Relaxed surfaces of Al3GaP4 (P-43m)

Miller indices refer to the conventional cell with roughly a = 5.4 Å. A slab's termination, or an adsorbate's site, needn't be the most stable one. Unless it was free, the lattice is the bulk crystal's, which may come from another functional.

A (100) slab with H added as an adsorbate (6 Al, 2 Ga, 1 H and 8 P atoms, net moment 0.3 μB), relaxed in r2SCAN with the first 11 atoms held:
17
Lattice="5.4738 0 0 0 5.4738 0 0 0 24.8875" pbc="T T F"
Al 2.737 0 6.921
P 4.282 1.553 7
P 1.192 3.92 7
Ga 0 0 8.443
Al 2.737 2.737 8.424
P 1.381 1.366 9.826
P 4.093 4.108 9.826
Al 2.737 0 11.206
Al 0 2.737 11.181
P 4.108 1.381 12.561
P 1.366 4.093 12.561
Ga 5.473 0 13.944
Al 2.738 2.736 13.965
P 1.405 1.318 15.312
P 4.064 4.157 15.312
Al 0.026 2.766 16.51
H 0.076 2.807 18.083

A (100) slab with H added as an adsorbate (6 Al, 2 Ga, 1 H and 8 P atoms, net moment 0.3 μB), relaxed in r2SCAN with the first 11 atoms held:
17
Lattice="5.4738 0 0 0 5.4738 0 0 0 24.8875" pbc="T T F"
Al 2.737 0 6.921
P 4.282 1.553 7
P 1.192 3.92 7
Ga 0 0 8.443
Al 2.737 2.737 8.424
P 1.381 1.366 9.826
P 4.093 4.108 9.826
Al 2.737 0 11.206
Al 0 2.737 11.181
P 4.108 1.381 12.561
P 1.366 4.093 12.561
Al 2.844 2.858 13.97
Ga 5.351 5.365 13.995
Al 0.098 2.629 14.233
P 1.665 1.097 15.119
P 4.207 3.98 15.474
H 1.154 1.581 16.353

A (100) slab (6 Al, 2 Ga and 8 P atoms), relaxed in r2SCAN with the first 11 atoms held:
16
Lattice="5.4738 0 0 0 5.4738 0 0 0 24.8875" pbc="T T F"
Al 2.737 0 6.921
P 4.282 1.553 7
P 1.192 3.92 7
Ga 0 0 8.443
Al 2.737 2.737 8.424
P 1.381 1.366 9.826
P 4.093 4.108 9.826
Al 2.737 0 11.206
Al 0 2.737 11.181
P 4.108 1.381 12.561
P 1.366 4.093 12.561
Ga 0 0.002 13.944
Al 2.738 2.736 13.961
P 1.553 1.192 15.386
P 3.92 4.282 15.386
Al 0.004 2.742 15.466
